Relaxed structures from a DFT study of interstitial Co at the Lomer edge dislocation in Si (Fd-3m)

They can include metastable forms and reference structures, such as a clean host or a free molecule. Learned potentials proposed many of the starting structures, and made any amorphous part.

The defect in the dipole's cell (CoSi560, charge +1, net moment 2 μB), relaxed in r2SCAN:
561
Lattice="19.118 -19.3038 -1.9265 19.1181 19.3038 1.9234 0 0 15.3992" pbc="T T T"
Si 19.199 -17.249 -0.002
Si 21.215 -15.866 -0.002
Si 17.39 -15.841 -0.002
Si 15.895 -11.678 -0.002
Si 19.629 -11.741 -0.002
Si 23.472 -11.736 -0.003
Si 12.127 -11.556 -0.002
Si 25.456 -10.377 -0.003
Si 10.194 -10.294 0
Si 14.052 -10.292 -0.001
Si 17.787 -10.317 -0.002
Si 21.554 -10.349 -0.003
Si 8.272 -6.473 0
Si 12.112 -6.472 0
Si 15.825 -6.303 -0.001
Si 19.5 -6.185 -0.001
Si 23.437 -6.219 -0.005
Si 27.369 -6.042 -0.003
Si 31.285 -6.037 -0.003
Si 10.192 -5.237 0
Si 6.489 -5.023 0
Si 13.895 -5.019 -0.001
Si 21.425 -4.894 -0.01
Si 17.567 -4.788 -0.002
Si 25.304 -4.75 -0.003
Si 33.344 -4.74 -0.003
Si 29.327 -4.574 -0.003
Co 22.336 -2.854 -0.002
Si 8.998 -1.245 -0.001
Si 11.378 -1.243 0
Si 5.409 -0.766 0
Si 14.961 -0.756 -0.002
Si 1.54 -0.709 -0.001
Si 18.823 -0.69 -0.002
Si 35.906 -0.666 -0.003
Si 22.632 -0.618 0.003
Si 26.667 -0.563 -0.003
Si 31.967 -0.544 -0.003
Si 18.85 -18.592 1.923
Si 17.58 -14.486 1.923
Si 21.395 -14.496 1.923
Si 19.532 -13.107 1.923
Si 23.396 -13.137 1.923
Si 15.828 -12.991 1.923
Si 10.192 -9.014 1.925
Si 14.051 -9.007 1.923
Si 17.784 -8.979 1.921
Si 21.555 -8.958 1.921
Si 25.467 -8.949 1.926
Si 29.32 -8.93 1.923
Si 8.262 -7.747 1.925
Si 12.125 -7.747 1.925
Si 15.896 -7.617 1.923
Si 19.634 -7.558 1.926
Si 23.488 -7.595 1.931
Si 27.386 -7.489 1.923
Si 10.19 -3.992 1.925
Si 6.581 -3.723 1.925
Si 13.797 -3.72 1.925
Si 17.373 -3.445 1.93
Si 21.169 -3.376 1.94
Si 25.224 -3.369 1.942
Si 33.473 -3.343 1.923
Si 29.338 -3.113 1.923
Si 8.502 -2.478 1.924
Si 11.877 -2.475 1.925
Si 4.985 -2.098 1.925
Si 15.386 -2.087 1.924
Si 19.168 -2.014 1.94
Si 35.574 -2.019 1.922
Si 27.093 -1.898 1.926
Si 31.581 -1.894 1.923
Si 7.936 1.895 1.924
Si 12.439 1.899 1.925
Si 3.937 2.021 1.924
Si 16.434 2.032 1.925
Si 20.277 2.088 1.932
Si 24.09 2.09 1.918
Si 34.522 2.101 1.921
Si 27.622 2.474 1.921
Si 31 2.476 1.921
Si 10.188 3.112 1.924
Si 6.042 3.343 1.924
Si 14.332 3.349 1.925
Si 18.267 3.458 1.931
Si 22.111 3.464 1.924
Si 25.696 3.711 1.918
Si 32.923 3.722 1.921
Si 29.311 3.991 1.921
Si 8.263 7.478 1.924
Si 12.132 7.484 1.924
Si 16.035 7.575 1.925
Si 19.878 7.565 1.924
Si 23.612 7.623 1.923
Si 27.378 7.744 1.923
Si 10.197 8.925 1.924
Si 14.056 8.937 1.924
Si 17.954 8.958 1.924
Si 21.723 8.985 1.924
Si 25.457 9.01 1.924
Si 23.681 12.993 1.923
Si 16.116 13.136 1.924
Si 19.978 13.109 1.924
Si 18.115 14.498 1.924
Si 21.929 14.488 1.924
Si 23.153 -2.034 1.972
Si 19.199 -17.249 3.848
Si 21.215 -15.866 3.848
Si 17.391 -15.841 3.848
Si 15.895 -11.677 3.847
Si 19.628 -11.74 3.848
Si 23.471 -11.734 3.847
Si 12.126 -11.556 3.848
Si 14.051 -10.291 3.848
Si 17.786 -10.315 3.848
Si 21.552 -10.346 3.848
Si 8.272 -6.473 3.85
Si 12.113 -6.473 3.85
Si 15.826 -6.306 3.848
Si 19.535 -6.18 3.842
Si 23.411 -6.17 3.839
Si 31.283 -6.036 3.848
Si 10.193 -5.238 3.85
Si 6.49 -5.023 3.85
Si 13.896 -5.021 3.85
Si 17.578 -4.807 3.848
Si 21.415 -4.799 3.825
Si 33.343 -4.74 3.848
Si 29.325 -4.573 3.849
Si 8.998 -1.245 3.849
Si 5.409 -0.765 3.85
Si 1.54 -0.709 3.85
Si 22.698 -0.653 3.85
Si 35.906 -0.666 3.847
Si 26.67 -0.548 3.846
Si 31.967 -0.543 3.848
Si 7.542 0.545 3.849
Si 12.831 0.549 3.85
Si 3.603 0.668 3.85
Si 20.631 0.724 3.841
Si 24.53 0.761 3.841
Si 34.1 0.768 3.847
Si 28.124 1.245 3.847
Si 30.507 1.244 3.847
Si 10.192 4.572 3.85
Si 6.17 4.74 3.849
Si 21.925 4.819 3.85
Si 25.603 5.015 3.844
Si 33.017 5.024 3.846
Si 29.313 5.237 3.846
Si 8.232 6.034 3.85
Si 12.152 6.037 3.85
Si 19.972 6.198 3.85
Si 23.68 6.31 3.848
Si 27.389 6.466 3.846
Si 31.234 6.473 3.846
Si 17.957 10.348 3.849
Si 21.724 10.32 3.849
Si 25.456 10.293 3.848
Si 14.061 10.371 3.849
Si 16.04 11.735 3.849
Si 19.88 11.742 3.849
Si 23.613 11.681 3.848
Si 12.136 11.821 3.849
Si 22.118 15.844 3.848
Si 18.295 15.868 3.849
Si 20.31 17.251 3.848
Si 25.455 -10.377 3.852
Si 27.372 -6.047 3.853
Si 25.314 -4.76 3.863
Si 11.378 -1.243 3.85
Si 14.962 -0.758 3.851
Si 18.815 -0.688 3.863
Si 16.762 0.686 3.854
Si 14.213 4.745 3.85
Si 18.1 4.82 3.855
Si 16.101 6.176 3.853
Si 18.85 -18.592 5.773
Si 17.58 -14.485 5.773
Si 21.395 -14.496 5.773
Si 19.532 -13.106 5.773
Si 23.395 -13.135 5.773
Si 15.829 -12.989 5.773
Si 10.191 -9.015 5.774
Si 14.049 -9.008 5.773
Si 17.786 -8.976 5.77
Si 21.553 -8.952 5.771
Si 25.454 -8.934 5.772
Si 29.319 -8.93 5.775
Si 8.262 -7.748 5.775
Si 12.124 -7.748 5.774
Si 15.894 -7.619 5.773
Si 19.633 -7.552 5.77
Si 23.472 -7.568 5.771
Si 27.385 -7.489 5.777
Si 10.191 -3.992 5.774
Si 6.581 -3.723 5.775
Si 13.8 -3.72 5.774
Si 17.382 -3.454 5.774
Si 21.211 -3.431 5.763
Si 25.171 -3.342 5.772
Si 33.467 -3.342 5.772
Si 29.321 -3.11 5.772
Si 8.502 -2.478 5.774
Si 11.879 -2.476 5.774
Si 4.985 -2.098 5.775
Si 15.394 -2.093 5.773
Si 19.192 -2.047 5.772
Si 23.058 -2.025 5.77
Si 35.572 -2.019 5.772
Si 27.065 -1.895 5.772
Si 31.573 -1.893 5.772
Si 7.937 1.895 5.774
Si 12.441 1.898 5.775
Si 3.937 2.021 5.774
Si 16.437 2.032 5.779
Si 20.301 2.06 5.775
Si 24.099 2.092 5.772
Si 34.523 2.101 5.772
Si 27.626 2.477 5.772
Si 31.003 2.479 5.772
Si 10.189 3.111 5.775
Si 6.042 3.343 5.774
Si 14.334 3.349 5.777
Si 18.282 3.442 5.775
Si 22.117 3.46 5.773
Si 25.701 3.715 5.77
Si 32.926 3.724 5.771
Si 29.314 3.993 5.772
Si 8.262 7.479 5.776
Si 12.131 7.485 5.774
Si 16.034 7.576 5.776
Si 19.878 7.565 5.774
Si 23.612 7.622 5.773
Si 27.376 7.74 5.772
Si 10.196 8.926 5.775
Si 14.055 8.938 5.775
Si 17.955 8.958 5.775
Si 21.724 8.984 5.774
Si 25.457 9.009 5.774
Si 29.31 9.008 5.773
Si 23.681 12.993 5.773
Si 16.115 13.137 5.774
Si 19.978 13.109 5.774
Si 18.115 14.498 5.774
Si 21.929 14.488 5.773
Si 19.199 -17.249 7.698
Si 21.215 -15.866 7.697
Si 17.391 -15.841 7.697
Si 15.897 -11.675 7.698
Si 19.629 -11.737 7.697
Si 23.47 -11.732 7.697
Si 12.126 -11.556 7.699
Si 25.45 -10.369 7.696
Si 14.051 -10.292 7.699
Si 17.788 -10.312 7.697
Si 21.552 -10.343 7.697
Si 8.272 -6.473 7.699
Si 12.112 -6.473 7.699
Si 15.824 -6.307 7.698
Si 19.529 -6.187 7.697
Si 23.398 -6.163 7.696
Si 27.357 -6.035 7.697
Si 31.279 -6.034 7.697
Si 10.192 -5.238 7.699
Si 6.489 -5.024 7.699
Si 13.895 -5.022 7.699
Si 17.576 -4.811 7.697
Si 21.395 -4.802 7.695
Si 25.292 -4.74 7.696
Si 33.34 -4.739 7.697
Si 29.318 -4.571 7.697
Si 8.999 -1.245 7.699
Si 11.381 -1.244 7.699
Si 5.409 -0.766 7.699
Si 14.969 -0.761 7.698
Si 1.54 -0.709 7.699
Si 18.841 -0.706 7.697
Si 22.719 -0.665 7.698
Si 35.906 -0.666 7.696
Si 26.669 -0.545 7.697
Si 31.966 -0.543 7.697
Si 7.543 0.545 7.699
Si 12.835 0.547 7.699
Si 3.603 0.668 7.699
Si 16.776 0.673 7.698
Si 20.653 0.712 7.698
Si 24.532 0.761 7.698
Si 34.099 0.768 7.696
Si 28.126 1.245 7.697
Si 30.508 1.245 7.697
Si 10.192 4.572 7.699
Si 6.169 4.741 7.699
Si 14.212 4.747 7.699
Si 18.107 4.812 7.699
Si 21.925 4.816 7.698
Si 25.604 5.015 7.698
Si 33.019 5.026 7.696
Si 29.314 5.238 7.697
Si 8.232 6.033 7.7
Si 12.152 6.038 7.699
Si 16.105 6.172 7.699
Si 19.974 6.197 7.699
Si 23.681 6.308 7.698
Si 27.39 6.466 7.698
Si 31.235 6.474 7.697
Si 17.957 10.349 7.699
Si 21.724 10.32 7.698
Si 25.456 10.293 7.698
Si 14.059 10.373 7.699
Si 16.039 11.735 7.699
Si 19.88 11.742 7.698
Si 23.613 11.681 7.698
Si 12.134 11.822 7.7
Si 22.117 15.844 7.698
Si 18.293 15.868 7.698
Si 20.309 17.251 7.698
Si 18.85 -18.592 9.623
Si 17.579 -14.485 9.622
Si 21.395 -14.496 9.622
Si 19.531 -13.106 9.621
Si 23.395 -13.135 9.621
Si 15.829 -12.989 9.623
Si 10.192 -9.014 9.624
Si 14.05 -9.007 9.623
Si 17.786 -8.976 9.624
Si 21.553 -8.952 9.622
Si 25.454 -8.935 9.621
Si 29.319 -8.931 9.619
Si 8.261 -7.748 9.624
Si 12.124 -7.747 9.624
Si 15.894 -7.619 9.623
Si 19.633 -7.553 9.624
Si 23.473 -7.568 9.62
Si 27.385 -7.49 9.616
Si 10.191 -3.992 9.624
Si 6.581 -3.723 9.624
Si 13.8 -3.721 9.623
Si 17.382 -3.454 9.621
Si 21.212 -3.431 9.627
Si 25.171 -3.343 9.621
Si 33.467 -3.342 9.622
Si 29.322 -3.11 9.621
Si 8.502 -2.478 9.623
Si 11.879 -2.477 9.624
Si 4.985 -2.098 9.624
Si 15.394 -2.093 9.623
Si 19.193 -2.047 9.623
Si 23.058 -2.025 9.627
Si 35.572 -2.019 9.621
Si 27.065 -1.895 9.621
Si 31.573 -1.893 9.621
Si 7.937 1.895 9.623
Si 12.442 1.897 9.623
Si 3.937 2.021 9.624
Si 16.437 2.032 9.618
Si 20.302 2.059 9.621
Si 24.099 2.091 9.623
Si 34.522 2.101 9.621
Si 27.626 2.477 9.621
Si 31.004 2.479 9.623
Si 10.19 3.11 9.623
Si 6.042 3.343 9.623
Si 14.334 3.349 9.621
Si 18.283 3.442 9.623
Si 22.117 3.46 9.625
Si 25.701 3.715 9.626
Si 32.926 3.725 9.622
Si 29.315 3.993 9.622
Si 8.259 7.483 9.623
Si 12.132 7.483 9.623
Si 16.034 7.575 9.622
Si 19.878 7.565 9.623
Si 23.612 7.622 9.622
Si 27.377 7.741 9.624
Si 10.197 8.923 9.623
Si 14.056 8.938 9.622
Si 17.955 8.958 9.623
Si 21.724 8.984 9.623
Si 25.457 9.008 9.623
Si 29.31 9.008 9.623
Si 23.68 12.993 9.623
Si 16.114 13.137 9.624
Si 19.977 13.109 9.623
Si 18.114 14.498 9.623
Si 21.928 14.488 9.623
Si 19.199 -17.249 11.547
Si 21.215 -15.866 11.547
Si 17.39 -15.841 11.547
Si 15.896 -11.676 11.549
Si 19.629 -11.74 11.547
Si 23.471 -11.734 11.546
Si 12.127 -11.555 11.549
Si 25.456 -10.377 11.541
Si 10.193 -10.294 11.549
Si 14.052 -10.291 11.549
Si 17.787 -10.314 11.547
Si 21.552 -10.346 11.545
Si 8.272 -6.473 11.549
Si 12.113 -6.472 11.548
Si 15.826 -6.306 11.548
Si 27.373 -6.048 11.54
Si 31.284 -6.037 11.546
Si 10.193 -5.238 11.549
Si 6.489 -5.024 11.549
Si 13.897 -5.021 11.548
Si 17.578 -4.807 11.547
Si 25.315 -4.76 11.53
Si 33.343 -4.74 11.546
Si 29.325 -4.574 11.545
Si 8.998 -1.245 11.548
Si 11.378 -1.244 11.548
Si 5.409 -0.766 11.549
Si 14.962 -0.758 11.545
Si 1.54 -0.709 11.549
Si 18.815 -0.689 11.532
Si 22.7 -0.655 11.549
Si 35.906 -0.666 11.546
Si 26.67 -0.548 11.547
Si 31.967 -0.543 11.546
Si 7.542 0.545 11.548
Si 12.831 0.549 11.548
Si 3.603 0.668 11.549
Si 16.762 0.685 11.542
Si 34.1 0.768 11.546
Si 28.124 1.245 11.546
Si 30.507 1.244 11.547
Si 10.192 4.571 11.547
Si 6.169 4.74 11.548
Si 14.213 4.744 11.547
Si 18.1 4.82 11.542
Si 21.925 4.819 11.547
Si 33.018 5.026 11.547
Si 29.313 5.237 11.548
Si 8.232 6.033 11.546
Si 12.152 6.036 11.548
Si 16.101 6.176 11.545
Si 19.972 6.198 11.547
Si 23.68 6.31 11.548
Si 31.234 6.473 11.548
Si 17.957 10.348 11.548
Si 21.724 10.32 11.548
Si 25.456 10.293 11.548
Si 14.06 10.371 11.548
Si 16.04 11.735 11.548
Si 19.88 11.742 11.548
Si 23.613 11.681 11.548
Si 12.135 11.821 11.547
Si 22.117 15.843 11.548
Si 18.293 15.868 11.548
Si 20.309 17.251 11.548
Si 19.536 -6.18 11.551
Si 23.412 -6.171 11.552
Si 21.416 -4.8 11.563
Si 20.633 0.723 11.556
Si 24.531 0.761 11.555
Si 25.603 5.015 11.551
Si 27.389 6.466 11.55
Si 21.163 -3.384 13.45
Si 23.147 -2.044 13.425
Si 18.85 -18.592 13.472
Si 17.58 -14.486 13.472
Si 21.395 -14.496 13.472
Si 19.532 -13.107 13.471
Si 23.396 -13.137 13.471
Si 15.828 -12.991 13.472
Si 10.193 -9.013 13.474
Si 14.051 -9.006 13.474
Si 17.785 -8.978 13.474
Si 21.555 -8.958 13.472
Si 25.467 -8.95 13.466
Si 29.321 -8.931 13.471
Si 8.262 -7.747 13.474
Si 12.126 -7.746 13.474
Si 15.896 -7.617 13.473
Si 19.635 -7.556 13.469
Si 23.489 -7.596 13.46
Si 27.387 -7.489 13.47
Si 10.19 -3.993 13.474
Si 6.58 -3.723 13.474
Si 13.797 -3.72 13.473
Si 17.372 -3.445 13.465
Si 25.224 -3.37 13.45
Si 33.473 -3.343 13.472
Si 29.337 -3.113 13.47
Si 8.501 -2.478 13.473
Si 11.876 -2.475 13.474
Si 4.985 -2.098 13.474
Si 15.386 -2.087 13.473
Si 19.168 -2.016 13.456
Si 35.574 -2.019 13.471
Si 27.093 -1.898 13.467
Si 31.581 -1.894 13.471
Si 7.936 1.895 13.473
Si 12.439 1.899 13.473
Si 3.937 2.021 13.474
Si 16.435 2.032 13.471
Si 20.278 2.087 13.465
Si 24.09 2.09 13.477
Si 34.522 2.101 13.471
Si 27.623 2.475 13.472
Si 31 2.477 13.473
Si 10.188 3.112 13.472
Si 6.042 3.343 13.473
Si 14.332 3.349 13.473
Si 18.268 3.457 13.467
Si 22.111 3.464 13.473
Si 25.697 3.712 13.478
Si 32.924 3.723 13.472
Si 29.311 3.991 13.473
Si 8.262 7.478 13.47
Si 12.132 7.484 13.472
Si 16.035 7.575 13.472
Si 19.878 7.565 13.473
Si 23.612 7.623 13.473
Si 27.378 7.744 13.473
Si 10.196 8.925 13.472
Si 14.056 8.937 13.473
Si 17.954 8.958 13.473
Si 21.723 8.985 13.473
Si 25.456 9.009 13.473
Si 23.681 12.993 13.472
Si 16.116 13.136 13.473
Si 19.978 13.109 13.473
Si 18.115 14.498 13.473
Si 21.929 14.488 13.473
Si 7.543 0.545 15.398
Si 12.83 0.551 15.398
Si 3.603 0.668 15.399
Si 16.766 0.681 15.398
Si 24.512 0.731 15.396
Si 20.604 0.769 15.399
Si 34.099 0.768 15.396
Si 28.117 1.239 15.396
Si 30.502 1.24 15.397
Si 10.192 4.572 15.398
Si 6.17 4.74 15.398
Si 14.212 4.745 15.398
Si 18.101 4.819 15.398
Si 21.924 4.82 15.398
Si 25.605 5.02 15.398
Si 33.018 5.025 15.396
Si 29.313 5.238 15.397
Si 8.232 6.033 15.397
Si 12.152 6.038 15.398
Si 16.102 6.175 15.398
Si 19.972 6.199 15.398
Si 23.68 6.311 15.398
Si 27.391 6.469 15.398
Si 31.235 6.473 15.396
Si 17.957 10.348 15.398
Si 21.724 10.32 15.398
Si 25.456 10.293 15.398
Si 14.061 10.371 15.398
Si 16.04 11.735 15.398
Si 19.88 11.742 15.398
Si 23.613 11.681 15.398
Si 12.136 11.821 15.398
Si 22.118 15.843 15.398
Si 18.295 15.868 15.398
Si 20.31 17.251 15.397
